Computed properties of Sc4AuIn3 (P4/mmm)

This crystal was built from Sc4AuZn3 (P4/mmm; itself a constructed crystal) by replacing Zn by In.

Method
Structure relaxed by r2SCAN in our DFT code. Relaxed separately: the hybrid HSE06 (our DFT code) and PBEsol (our DFT code).

Computing times, on virtual CPUs of a shared Intel Xeon server
Method | k-points | One run
r2SCAN (our DFT code) | 8×8×6 | 2.3 min on 1 CPU
r2SCAN (VASP) | 8×8×6 | not given
PBEsol (our DFT code) | 8×8×6 | 77 s on 1 CPU
HSE06 (our DFT code) | 7×7×5 | 98 s on 6 CPUs
HSEsol (our DFT code) | 7×7×5 | 75 s on 6 CPUs
One run is the wall time to compute the 8-atom cell from scratch, at fixed geometry with those k-points, plus any analysis of its bands, orbitals and charges, which differs between methods.

The cell's proportions changed by 27% as it relaxed. The resistivity is only the part that phonons cause in a perfect, ordered crystal, by the Boltzmann equation with harmonic phonons and no thermal expansion. In tests, half of 74 compounds measured 1.1 to 2 times r2SCAN's value, or 1.2 to 2.1 times PBEsol's, in part from their defects. A quarter measured more, carbides often several times as much, and a few about a third less than was computed. Spin-orbit coupling is left out, and can matter with Au: in tests with Ta, W, Re, Ir and Pt, leaving it out put the resistivity 4 to 36% low. The mean over directions is the inverse of the mean conductivity, and is near a polycrystal's value. HSE06 tends to make a metal's bands too wide and its moments too large, so a GGA is often nearer to measurement.

Properties
Property | r2SCAN | HSE06 | PBEsol
Formation energy (eV/atom) | −0.609 | −0.578 | −0.564
Volume per atom (Å³) | 21.44 | 21.51 | 20.83
Resistivity from phonons at 300 K (mean over directions), in μΩ cm | n/a | n/a | 40.9
Bulk modulus (GPa) | n/a | n/a | 82

It has no band gap in r2SCAN, and the states at the Fermi level are mainly Sc d. It has none in HSE06 or HSEsol either.

Stability
At 0 K, PBEsol finds no imaginary vibration in a supercell of 144 atoms.

Structure
The crystal is tetragonal (P4/mmm). Its primitive cell in POSCAR format:
Sc4AuIn3
1.0
4.554 0 0
0 4.554 0
0 0 8.2689
Sc In Au
4 3 1
Direct
0 0.5 0.2397
0 0.5 0.7603
0.5 0 0.2397
0.5 0 0.7603
0 0 0.5
0.5 0.5 0
0.5 0.5 0.5
0 0 0